Relaxed structures: amorphous SiO2/HfO2 with an oxide layer of 75% W and 25% Cs

Each slab has the added oxide between SiO2 below and HfO2 above. Learned potentials melted, quenched and relaxed it. DFT then relaxed only its middle, for up to 12 steps.

A slab (Cs2Hf24O115Si24W6), relaxed in r2SCAN:
171
Lattice="10.5 0 0 0 10.5 0 0 0 31" pbc="T T F"
O 4.05 3.231 5.426
O 6.595 4.036 5.499
O 1.349 4.02 5.679
O 7.47 6.649 5.689
O 6.12 1.372 5.836
O 5.039 7.69 5.844
O 3.249 5.728 5.909
Si 5.555 2.891 6.011
O 6.96 9.418 6.046
O 9.084 4.483 6.097
Si 2.902 4.169 6.159
Si 7.578 5.099 6.263
Si 6.583 7.89 6.325
O 8.576 0.774 6.517
Si 0.034 3.964 6.663
Si 3.808 7.034 6.673
Si 7.029 0.372 6.772
O 2.605 8.134 6.783
O 0.534 10.145 7.015
O 0.008 2.388 7.051
Si 9.966 0.881 7.327
O 5.448 2.96 7.617
O 2.979 3.756 7.75
Si 1.488 8.949 7.669
O 6.995 5.216 7.798
O 0.316 5.029 7.854
O 6.71 7.757 7.95
O 4.504 6.445 8.047
O 0.514 7.755 8.225
O 6.599 0.377 8.396
Si 6.077 6.374 8.517
Si 4.164 3.02 8.574
O 2.411 9.719 8.754
O 9.461 0.794 8.857
Si 0.559 6.25 8.865
O 3.743 1.508 8.982
O 2.1 6.081 9.394
Si 2.66 0.522 9.679
O 1.329 1.395 9.821
Si 6.757 10.318 9.901
O 4.703 3.797 9.97
O 6.123 6.048 10.091
O 10.062 6.181 10.138
Si 10.287 1.171 10.203
O 7.991 9.31 10.185
O 7.548 3.861 10.45
O 5.47 9.549 10.52
Si 6.131 4.533 10.637
O 3.629 7.777 10.73
O 7.034 1.17 10.764
O 9.862 2.62 10.78
Si 2.532 6.603 10.866
O 3.115 10.415 11.096
O 10.155 10.404 11.209
Si 4.128 9.179 11.336
Si 8.774 3.567 11.509
Si 8.906 9.378 11.536
O 3.186 5.356 11.661
O 1.254 7.103 11.666
Si 3.943 3.96 11.757
Si 10.186 6.495 11.881
O 9.237 7.883 11.98
O 5.517 4.371 12.129
O 9.324 4.944 12.104
O 3.229 2.694 12.205
Si 7.321 1.178 12.367
O 8.151 2.562 12.674
O 8.076 10.257 12.677
O 5.848 1.233 13.022
O 4.202 8.969 12.963
O 0.013 6.408 13.584
O 1.475 9.796 14.029
Cs 1.109 2.276 14.079
W 3.006 9.166 14.437
O 3.756 0.533 14.512
O 2.564 7.413 14.61
Cs 7.02 5.453 14.725
W 5.324 1.429 14.818
O 4.964 3.093 15.043
O 7.082 1.177 15.262
Hf 0.77 6.627 15.33
O 9.969 5.086 15.935
O 0.02 8.32 16.151
O 3.37 9.321 16.285
O 5.219 0.593 16.698
O 8.562 2.582 16.767
O 1.929 5.858 16.832
O 8.179 9.787 17.045
O 0.696 2.997 17.123
W 9.66 3.925 17.323
Hf 7.154 1.211 17.363
W 9.848 9.368 17.48
O 5.484 5.745 17.639
O 2.602 1.229 17.743
O 7.986 4.931 17.717
O 0.208 0.368 17.756
O 6.123 2.957 17.908
W 3.71 10.399 17.862
Si 1.683 5.384 18.332
W 6.375 4.605 18.562
O 0.061 5.295 18.636
O 2.399 3.952 18.83
O 9.997 8.394 18.948
O 2.895 9.156 18.867
Hf 1.06 2.119 19.075
O 9.68 3.094 19.134
O 4.87 0.449 19.187
O 7.844 0.828 19.154
O 2.27 6.323 19.539
O 5.01 4.557 20.059
O 7.585 4.576 20.161
O 4.864 7.886 20.215
O 7.847 7.946 20.335
O 10.402 1.004 20.429
O 2.435 1.247 20.409
Hf 2.982 7.919 20.625
Hf 9.694 4.289 20.84
Hf 2.958 4.444 20.803
O 1.092 3.653 20.939
Hf 8.038 0.945 21.05
Hf 9.668 8.025 20.989
O 1.13 8.873 21.079
Hf 4.735 0.941 21.182
O 6.366 2.204 21.254
Hf 6.295 8.045 21.475
O 6.371 10.164 21.473
Hf 1.223 0.29 21.637
O 9.521 6.146 21.649
Hf 6.217 4.293 21.652
O 8.833 2.764 21.825
O 3.867 2.867 21.8
O 3.287 6.177 21.81
O 3.481 9.8 21.809
O 9.069 9.767 21.853
O 6.53 6.162 22.096
O 5.046 0.956 23.437
O 10.295 0.957 23.431
O 5.044 4.452 23.438
O 10.293 4.454 23.433
O 5.041 7.95 23.432
O 10.291 7.952 23.426
O 2.516 0.955 23.631
O 7.763 0.951 23.628
O 2.513 4.453 23.632
O 7.763 4.451 23.631
O 2.51 7.953 23.621
O 7.761 7.952 23.62
Hf 3.63 2.705 23.922
Hf 8.879 2.702 23.915
Hf 3.627 6.205 23.916
Hf 8.877 6.202 23.91
Hf 3.627 9.702 23.913
Hf 8.877 9.702 23.908
Hf 6.292 0.95 25.022
Hf 1.041 0.952 25.018
Hf 1.038 4.453 25.021
Hf 6.291 4.451 25.023
Hf 1.038 7.952 25.013
Hf 6.29 7.95 25.016
O 2.184 2.703 25.445
O 4.993 2.705 25.402
O 7.436 2.699 25.442
O 10.242 2.705 25.393
O 2.183 6.205 25.439
O 4.992 6.205 25.393
O 7.435 6.203 25.437
O 10.24 6.208 25.389
O 2.185 9.7 25.438
O 4.993 9.701 25.388
O 7.437 9.698 25.438
O 10.242 9.703 25.383

A slab (Cs2Hf24O115Si24W6), relaxed in r2SCAN:
171
Lattice="10.5 0 0 0 10.5 0 0 0 31" pbc="T T F"
O 5.556 5.339 5.44
O 2.915 6.08 5.466
O 3.831 10.454 5.479
O 4.749 7.971 5.56
O 6.627 9.704 5.583
O 1.243 9.675 5.714
Si 4.431 6.442 5.945
O 7.293 3.114 5.992
O 9.223 9.119 5.982
Si 5.069 9.499 6.019
O 1.045 4.351 6.1
O 0.517 7.113 6.099
Si 2.395 0.167 6.277
O 1.891 1.73 6.332
O 9.864 2.401 6.403
Si 6.113 4.17 6.438
Si 1.555 5.878 6.356
Si 0.204 8.68 6.49
Si 7.862 9.688 6.66
Si 0.844 2.901 6.837
O 4.822 3.277 6.91
Si 8.362 2.306 6.969
O 8.015 0.734 7.148
O 4.457 6.346 7.559
O 5.171 9.845 7.618
O 6.718 4.893 7.777
O 2.683 10.059 7.764
O 1.917 5.953 7.937
O 7.599 8.615 7.875
O 0.293 8.938 8.097
O 8.348 3.036 8.44
Si 4.509 2.993 8.49
O 0.941 3.118 8.45
Si 3.371 5.82 8.622
Si 4.021 10.445 8.6
O 3.85 1.557 8.689
Si 7.117 3.914 9.021
O 3.652 4.265 9.039
O 5.874 2.967 9.377
Si 7.58 8.708 9.492
Si 0.17 8.7 9.683
O 3.481 6.752 9.923
Si 0.842 2.926 10.04
O 9.106 8.856 10.041
O 6.855 7.397 10.137
O 3.855 9.943 10.109
O 6.852 10.047 10.117
O 7.758 4.696 10.246
O 0.6 7.259 10.29
O 1.163 9.774 10.371
O 10.024 2.123 10.489
O 1.85 3.444 11.041
Si 2.598 9.827 11.15
Si 3.443 6.982 11.525
O 10.018 5.313 11.633
Si 8.452 4.838 11.693
Si 0.587 6.547 11.749
Si 7.081 10.241 11.729
Si 6.572 7.212 11.755
O 2.954 8.469 11.927
O 8.478 0.577 11.965
Si 9.388 1.926 12.009
O 4.997 6.813 12.026
O 2.147 6.108 12.088
O 2.416 0.535 12.187
O 8.574 3.326 12.33
O 7.021 8.695 12.312
O 7.531 6.017 12.361
O 5.978 0.647 12.508
O 0.124 1.722 13.029
O 0.008 7.469 12.956
Si 1.407 0.78 13.453
O 5.72 3.091 13.925
O 0.804 9.847 13.919
W 6.343 1.048 14.354
O 2.282 1.552 14.547
Cs 1.117 4.431 14.57
W 10.227 8.427 14.608
O 7.868 1.735 14.689
O 6.742 9.843 14.739
O 8.538 7.732 14.944
O 5.473 5.636 15.254
O 3.47 7.319 15.429
W 5.26 3.895 15.458
O 0.667 7.535 15.698
O 9.407 9.825 15.708
O 5.19 1.318 15.77
O 3.557 3.504 15.773
W 7.804 9.05 16.369
W 2.756 1.511 16.457
O 6.252 7.907 16.479
O 2.496 10.332 16.64
W 4.573 7.086 16.707
O 6.373 3.444 16.811
O 1.324 2.253 17.058
O 7.215 0.063 17.161
O 4.271 5.489 17.613
O 8.547 8.284 17.813
O 3.983 1.805 17.932
Cs 9.054 4.926 17.89
Hf 6.15 1.68 17.957
O 3.929 8.19 17.964
O 7.668 2.422 19.057
O 5.559 0.385 19.464
O 5.333 3.203 19.537
O 10.457 7.023 19.506
O 10.433 2.953 19.566
Hf 4.202 4.994 19.631
O 0.089 10.287 19.621
O 5.405 6.76 19.689
O 8.054 10.262 19.698
Hf 9.331 8.647 19.779
O 3.041 10.206 19.84
Hf 9.227 1.42 19.977
O 2.8 3.578 20.038
Hf 3.848 8.304 20.048
Hf 3.84 1.606 20.053
O 2.814 6.415 20.075
O 7.675 4.937 20.881
O 7.75 8.194 20.986
Hf 1.105 3.184 21.102
Hf 6.662 3.22 21.103
Hf 1.075 6.817 21.101
Hf 6.616 10.301 21.103
Hf 6.637 6.574 21.222
Hf 1.414 10.236 21.177
O 2.372 1.524 21.425
O 2.38 8.434 21.426
O 7.771 1.554 21.483
O 5.206 8.674 21.527
O 5.18 1.534 21.634
O 5.135 4.937 21.57
O 0.333 5.004 21.622
O 10.389 8.562 21.619
O 10.412 1.452 21.668
O 1.108 3.257 23.275
O 6.358 3.257 23.273
O 1.109 6.757 23.277
O 6.359 6.759 23.275
O 1.112 10.252 23.28
O 6.36 10.255 23.276
O 3.832 3.265 23.469
O 9.081 3.256 23.467
O 3.83 6.768 23.471
O 9.082 6.76 23.471
O 3.832 10.262 23.47
O 9.083 10.256 23.47
Hf 4.947 1.513 23.756
Hf 10.197 1.508 23.758
Hf 4.946 5.016 23.757
Hf 10.197 5.008 23.758
Hf 4.949 8.514 23.759
Hf 10.201 8.508 23.762
Hf 2.361 3.263 24.859
Hf 7.609 3.256 24.857
Hf 2.361 6.764 24.863
Hf 7.612 6.758 24.86
Hf 2.364 10.261 24.864
Hf 7.612 10.256 24.86
O 1.066 1.513 25.232
O 6.314 1.511 25.231
O 1.065 5.013 25.233
O 6.315 5.012 25.231
O 1.07 8.508 25.238
O 6.32 8.509 25.233
O 3.507 1.515 25.281
O 8.757 1.507 25.282
O 3.508 5.015 25.283
O 8.757 5.005 25.281
O 3.513 8.515 25.29
O 8.761 8.509 25.288

A slab (Cs2Hf24O115Si24W6), relaxed in r2SCAN:
171
Lattice="10.5 0 0 0 10.5 0 0 0 31" pbc="T T F"
O 7.792 6.409 5.429
O 9.318 0.576 5.543
O 5.131 6.697 5.537
O 4.4 3.028 5.62
O 6.5 4.325 5.582
O 0.735 9.336 5.567
O 9.634 3.344 5.713
O 1.735 3.892 5.804
O 2.828 7.731 5.826
O 7.236 1.981 5.868
O 10.344 5.91 5.92
Si 6.416 5.857 6.004
Si 8.843 1.992 6.203
Si 5.953 2.95 6.184
O 9.013 8.357 6.183
Si 0.259 4.372 6.324
Si 9.833 9.723 6.279
Si 9.035 6.769 6.385
Si 2.049 9.017 6.424
Si 3.193 3.701 6.533
O 2.794 10.474 6.532
Si 3.943 6.858 6.64
O 3.531 5.275 7.014
O 6.294 5.914 7.633
O 3.059 2.506 7.655
O 9.304 1.963 7.772
O 5.747 2.725 7.773
Si 2.815 0.906 7.884
O 4.352 7.884 7.876
O 1.593 8.544 7.907
O 9.842 10.011 7.879
O 0.318 4.396 7.951
O 8.743 6.346 7.957
Si 10.226 0.905 8.606
O 1.346 0.961 8.575
Si 7.461 5.685 8.735
O 3.918 0.04 8.77
O 7.516 4.09 9.052
Si 4.271 8.953 9.109
Si 6.282 3.054 9.238
O 1.496 6.361 9.342
Si 1.597 7.963 9.405
Si 0.597 4.993 9.451
O 5.664 8.97 9.922
O 6.798 1.748 10.045
O 9.73 1.025 10.107
O 5.032 3.682 10.058
O 6.95 6.366 10.101
O 3.038 8.419 10.055
O 9.732 5.497 10.235
O 0.414 8.693 10.219
O 1.312 3.923 10.414
O 8.269 8.95 10.746
Si 6.702 8.998 11.175
Si 9.776 8.793 11.367
Si 9.834 1.199 11.703
Si 6.828 1.493 11.656
Si 4.754 3.758 11.665
Si 6.716 6.154 11.701
Si 9.661 5.81 11.847
O 6.419 10.427 11.934
O 3.183 3.62 12.013
O 0.574 2.15 12.072
Si 1.396 3.647 12.108
O 5.474 5.179 12.11
O 8.354 1.723 12.197
O 9.89 7.401 12.183
O 6.404 7.71 12.153
O 10.077 10.151 12.244
O 5.671 2.488 12.277
O 8.104 5.545 12.306
Cs 3.225 0.154 12.36
O 0.318 4.909 12.508
O 1.621 3.441 13.841
O 1.889 8.897 14.386
O 1.906 1.062 14.862
W 2.138 2.944 15.494
O 4.722 0.363 15.558
O 3.544 3.932 15.631
W 1.364 9.967 15.635
O 10.028 9.371 15.811
Cs 4.142 6.998 16.395
O 0.842 3.548 16.535
O 7.709 0.692 16.637
O 0.243 0.878 17.028
O 2.398 9.561 16.966
W 4.464 0.961 17.15
O 2.861 1.84 17.138
W 9.149 10.34 17.175
O 5.657 2.295 17.426
O 8.867 3.351 17.827
O 1.776 6.849 18.267
O 8.709 9.071 18.321
O 4.94 10.194 18.332
Hf 7.409 2.235 18.426
Hf 0.179 2.612 18.368
O 5.404 5.231 18.547
O 9.088 0.994 18.806
O 1.618 4.139 18.933
W 1.625 5.776 19.59
O 0.858 1.345 19.885
O 6.855 0.884 19.997
O 10.287 6.136 19.98
O 4.201 3.426 20.093
O 7.056 3.469 20.078
O 10.031 3.42 20.159
W 5.204 4.938 20.222
O 3.492 5.932 20.151
O 3.522 0.877 20.275
O 3.458 8.83 20.297
O 6.907 8.837 20.314
O 7.019 5.917 20.355
O 0.021 9.166 20.355
Hf 8.596 10.02 20.365
Hf 5.169 10.123 20.507
Hf 8.72 4.882 20.673
Hf 1.861 10.223 20.657
O 1.642 6.471 21.495
O 8.858 1.112 21.642
Hf 0.188 2.269 21.72
Hf 3.555 2.325 21.744
Hf 10.446 7.632 21.736
Hf 6.99 2.2 21.775
O 5.179 6.292 21.769
Hf 6.963 7.441 21.771
Hf 3.478 7.468 21.753
O 5.313 1.045 22.01
O 8.813 6.394 22.034
O 1.823 3.53 22.131
O 1.783 0.978 22.186
O 5.387 3.628 22.206
O 5.215 8.806 22.206
O 8.695 8.891 22.16
O 8.665 3.642 22.258
O 1.755 8.821 22.254
O 0.017 2.447 23.872
O 3.514 2.448 23.871
O 7.015 2.449 23.873
O 0.017 7.698 23.863
O 3.517 7.699 23.863
O 7.018 7.699 23.865
O 0.017 4.974 24.061
O 3.513 4.974 24.058
O 7.015 4.975 24.061
O 0.016 10.226 24.061
O 3.522 10.227 24.06
O 7.02 10.228 24.057
Hf 1.769 9.111 24.344
Hf 5.27 9.111 24.344
Hf 8.767 9.11 24.347
Hf 1.765 3.857 24.353
Hf 5.264 3.859 24.351
Hf 8.765 3.859 24.352
Hf 0.018 6.446 25.449
Hf 3.516 6.447 25.447
Hf 7.017 6.447 25.449
Hf 0.017 1.194 25.455
Hf 3.519 1.194 25.454
Hf 7.018 1.195 25.455
O 1.764 2.487 25.829
O 5.262 2.491 25.827
O 8.768 2.489 25.827
O 1.765 7.739 25.816
O 5.267 7.742 25.818
O 8.769 7.74 25.821
O 1.769 0.045 25.874
O 5.272 0.047 25.876
O 8.765 0.046 25.879
O 1.767 5.297 25.878
O 5.264 5.301 25.873
O 8.765 5.299 25.876

A slab (Cs2Hf24O115Si24W6), relaxed in r2SCAN:
171
Lattice="10.5 0 0 0 10.5 0 0 0 31" pbc="T T F"
O 3.676 7.601 5.369
O 3.082 10.198 5.503
O 5.307 5.463 5.584
O 2.122 2.226 5.665
O 2.661 4.949 5.659
O 0.123 4.007 5.861
O 5.762 9.239 5.876
Si 3.829 6.07 5.966
Si 4.127 9.036 6.048
O 0.396 0.261 6.093
O 7.866 4.524 6.118
O 7.292 7.121 6.109
Si 1.979 0.696 6.241
O 8.884 2.026 6.219
Si 1.704 3.715 6.222
O 8.358 9.813 6.173
Si 9.169 3.607 6.543
Si 6.698 5.622 6.465
Si 7.172 8.71 6.542
Si 9.377 0.523 6.671
O 3.804 6.419 7.549
O 4.008 9.13 7.665
O 2.336 0.606 7.836
O 1.901 3.538 7.825
O 6.119 5.39 8.017
O 9.402 3.874 8.128
O 7.287 8.563 8.175
O 9.405 0.626 8.298
O 8.967 6.445 8.412
Si 4.685 5.792 8.74
Si 3.455 10.267 8.66
Si 9.754 5.168 9.033
O 0.86 5.498 9.085
Si 8.414 7.812 9.086
O 4.608 0.813 9.183
Si 2.02 4.339 9.218
O 3.595 4.737 9.368
O 9.599 8.854 9.423
Si 9.614 10.439 9.748
O 2.903 9.469 9.948
O 5.056 6.77 9.971
O 1.584 3.482 10.529
O 9.227 4.792 10.464
O 7.868 7.33 10.533
O 0.469 0.25 10.572
O 6.428 1.903 10.619
Si 4.92 1.351 10.675
O 8.472 0.442 10.784
O 4.089 2.644 11.188
Si 3.383 9.452 11.494
O 4.588 0.055 11.634
Si 7.66 1.567 11.596
Si 4.875 6.772 11.59
O 3.792 7.945 11.946
O 8.463 2.899 12.039
Si 9.119 4.38 11.995
O 4.481 5.267 12.027
Si 1.362 3.335 12.133
Si 7.776 7.07 12.133
Si 0.778 0.263 12.177
Si 4.201 3.722 12.418
O 6.186 7.183 12.422
O 2.144 9.909 12.426
O 1.058 1.812 12.558
O 0.111 4.248 12.622
O 8.231 5.565 12.624
O 8.596 8.167 12.93
O 6.985 1.021 12.964
O 2.672 3.76 12.999
O 10.108 10.247 13.141
O 5.326 3.154 13.425
Si 9.632 8.878 13.984
W 6.246 1.805 14.514
O 0.311 8.063 14.549
O 5.089 0.631 14.912
Cs 2.989 8.171 15.187
O 8.572 9.412 15.189
O 7.715 1.398 15.451
Cs 1.253 2.493 15.834
O 5.892 3.226 15.917
O 4.825 5.82 15.88
O 9.256 4.484 16.098
O 1.97 5.487 16.571
W 8.162 10.237 16.781
W 5.502 4.66 16.928
O 9.61 0.458 17.346
O 3.848 1.506 17.278
O 6.554 0.584 17.457
O 7.086 5.408 17.588
W 8.806 4.456 17.758
O 4.36 9.291 17.806
O 7.856 8.887 17.896
O 7.989 2.939 18.023
O 4.22 4.162 18.074
W 4.87 0.477 18.212
W 1.788 5.893 18.23
O 0.161 4.276 18.366
O 0.565 7.165 18.427
O 3.178 6.953 18.637
O 5.593 2.011 19.626
O 3.797 0.29 19.777
O 2.166 4.778 19.843
O 8.665 4.765 19.788
Hf 4.032 8.578 19.841
O 5.936 9.852 19.813
O 2.168 2.2 19.856
O 5.723 7.334 19.887
O 9.03 7.28 19.974
O 2.03 9.207 20.004
O 9.164 9.855 19.979
O 9.21 2.215 20.143
Hf 3.944 3.247 20.197
O 5.695 4.469 20.16
Hf 0.164 8.504 20.181
Hf 7.425 8.478 20.192
Hf 0.47 3.161 20.273
Hf 7.345 3.15 20.286
Hf 2.283 0.484 21.313
Hf 5.546 0.554 21.438
Hf 5.588 5.973 21.441
O 3.73 7.034 21.358
Hf 9.18 0.634 21.503
Hf 9.026 5.872 21.46
O 0.496 6.937 21.461
O 0.553 1.604 21.644
O 7.282 1.668 21.639
Hf 2.173 5.868 21.608
O 3.934 1.835 21.726
O 0.364 4.411 21.844
O 7.343 6.966 21.761
O 3.807 4.474 21.886
O 0.345 9.637 21.92
O 3.984 9.624 21.897
O 7.405 9.645 21.911
O 7.515 4.377 21.958
O 2.152 0.296 23.571
O 5.652 0.298 23.566
O 9.143 0.298 23.568
O 2.154 5.547 23.576
O 5.656 5.55 23.577
O 9.145 5.548 23.579
O 2.157 3.018 23.764
O 5.653 3.021 23.77
O 9.152 3.022 23.767
O 2.155 8.268 23.767
O 5.658 8.268 23.77
O 9.154 8.268 23.767
Hf 0.405 4.135 24.056
Hf 3.905 4.135 24.058
Hf 7.403 4.138 24.061
Hf 0.404 9.383 24.052
Hf 3.907 9.382 24.051
Hf 7.405 9.384 24.051
Hf 2.154 1.546 25.154
Hf 5.653 1.544 25.154
Hf 9.151 1.547 25.153
Hf 2.156 6.798 25.159
Hf 5.657 6.797 25.164
Hf 9.154 6.798 25.163
O 3.906 0.248 25.524
O 0.397 0.251 25.524
O 7.399 0.251 25.525
O 0.406 5.501 25.531
O 3.905 5.5 25.533
O 7.402 5.501 25.541
O 0.405 2.691 25.576
O 3.902 2.69 25.583
O 7.403 2.693 25.583
O 0.405 7.944 25.581
O 3.905 7.943 25.581
O 7.407 7.946 25.586

A slab (Cs2Hf24O115Si24W6), relaxed in r2SCAN:
171
Lattice="10.5 0 0 0 10.5 0 0 0 31" pbc="T T F"
O 2.317 4.683 5.387
O 10.159 4.002 5.549
O 4.77 3.497 5.58
O 4.715 6.122 5.658
O 7.372 3.883 5.939
Si 3.841 4.795 5.979
O 1.594 2.268 6.161
Si 1.159 3.825 6.176
O 6.919 7.622 6.191
O 6.469 1.469 6.413
O 2.811 0.039 6.533
Si 6.066 3.047 6.463
Si 8.874 3.632 6.501
O 8.157 9.908 6.534
Si 5.41 7.195 6.668
O 4.389 8.449 6.736
O 8.982 2.022 6.794
O 9.612 7.793 6.948
Si 7.846 0.887 7.09
Si 8.081 8.376 7.075
Si 2.26 1.358 7.31
Si 3.17 9.232 7.426
O 3.602 4.779 7.579
O 1.856 8.238 7.593
O 1.033 4.197 7.762
O 8.996 4.578 7.824
O 5.712 3.369 8.035
O 3.384 2.216 8.122
Si 0.318 7.854 8.069
O 5.585 6.609 8.183
O 1.217 0.791 8.412
Si 4.162 3.597 8.521
O 7.567 8.204 8.634
O 7.768 0.681 8.676
Si 10.361 4.846 8.676
O 0.245 6.421 8.842
O 3.718 9.927 8.803
O 10.392 9.069 9.045
Si 6.393 7.409 9.361
Si 0.525 10.454 9.617
O 4.04 4.119 10.031
O 5.672 8.646 10.095
Si 8.202 1.036 10.167
O 10.189 4.189 10.162
Si 4.265 9.409 10.229
O 9.791 0.754 10.272
O 6.91 6.295 10.387
O 8.05 2.62 10.499
O 3.397 8.137 10.793
O 1.589 10.191 10.815
O 4.386 0.313 11.043
O 7.305 0.194 11.209
Si 9.139 3.561 11.253
Si 4.109 4.419 11.618
Si 6.973 5.679 11.876
O 8.29 4.736 11.986
O 3.122 5.731 12.013
O 5.612 4.798 12.101
O 3.744 2.912 12.238
Si 3.197 7.425 12.241
Si 4.125 1.285 12.334
O 9.924 2.685 12.394
Si 1.648 10.034 12.448
Si 6.897 0.253 12.787
O 1.998 8.45 12.812
O 0.213 0.107 12.939
O 7.094 6.906 12.921
O 2.826 0.553 13.015
O 5.594 1.253 13.059
O 4.496 7.559 13.199
Si 9.787 1.373 13.399
O 6.473 9.342 13.402
O 8.207 0.947 13.473
W 6.046 7.648 14.352
O 10.211 1.821 14.88
Cs 1.79 4.009 14.896
O 6.417 5.989 15.078
O 1.121 6.896 15.08
O 0.791 9.752 15.52
Cs 6.989 2.908 15.589
O 6.926 8.489 15.727
O 4.593 7.465 15.764
O 4.406 4.519 16.044
W 0.581 8.081 16.211
O 4.006 0.585 16.472
Hf 10.307 0.715 16.611
O 9.335 7.747 16.569
O 8.392 0.37 16.68
W 5.09 5.964 16.715
Hf 7.943 9.095 17.364
O 6.732 5.719 17.636
O 1.701 7.957 17.588
O 0.54 2.145 17.738
W 4.449 0.553 18.118
O 5.982 9.72 18.099
O 10.332 9.729 18.076
O 5.893 1.855 18.246
O 4.358 6.018 18.349
O 3.268 1.79 18.925
O 3.398 9.721 19.085
O 7.973 8.247 19.296
Hf 1.226 9.015 19.411
Hf 1.281 2.43 19.503
O 10.446 7.11 19.538
O 7.597 3.712 19.609
O 5.162 3.815 19.552
O 2.308 4.322 19.633
O 10.411 4.372 19.559
Hf 6.164 5.626 19.581
O 7.706 0.672 19.81
O 2.323 7.161 19.87
O 1.396 0.471 20.043
O 5.562 7.542 19.961
W 6.331 2.321 20.081
O 5.217 0.665 20.21
W 1.06 5.738 20.244
Hf 6.311 9.385 20.151
O 10.148 2.245 20.886
O 10.155 9.263 20.925
Hf 8.964 7.595 20.978
Hf 3.305 0.336 21.059
Hf 3.764 3.975 21.122
Hf 8.993 3.996 21.072
O 7.726 5.821 21.147
Hf 9.147 0.509 21.172
Hf 3.89 7.515 21.179
O 4.831 5.661 21.33
O 2.499 2.283 21.548
O 7.712 2.302 21.63
O 5.258 2.573 21.552
O 10.281 5.764 21.61
O 2.311 9.113 21.566
O 4.799 9.267 21.556
O 2.302 5.595 21.691
O 7.707 9.219 21.661
O 3.54 0.487 23.247
O 3.533 7.496 23.25
O 8.791 0.481 23.256
O 3.538 3.989 23.252
O 8.789 3.986 23.255
O 8.785 7.485 23.254
O 1.014 0.488 23.442
O 6.265 0.487 23.448
O 1.012 3.989 23.444
O 6.265 3.988 23.449
O 1.009 7.49 23.443
O 6.26 7.488 23.446
Hf 2.13 2.238 23.733
Hf 7.38 2.237 23.741
Hf 2.127 5.741 23.734
Hf 7.377 5.739 23.74
Hf 2.129 9.239 23.732
Hf 7.378 9.237 23.739
Hf 4.793 0.486 24.833
Hf 10.048 0.484 24.835
Hf 4.793 3.987 24.836
Hf 10.045 3.986 24.836
Hf 4.79 7.489 24.834
Hf 10.043 7.487 24.836
O 3.501 2.24 25.204
O 8.754 2.239 25.211
O 3.498 5.743 25.205
O 8.751 5.739 25.209
O 3.5 9.244 25.205
O 8.751 9.236 25.212
O 0.694 2.236 25.256
O 5.942 2.237 25.262
O 0.692 5.738 25.259
O 5.938 5.738 25.262
O 0.694 9.238 25.259
O 5.941 9.235 25.261
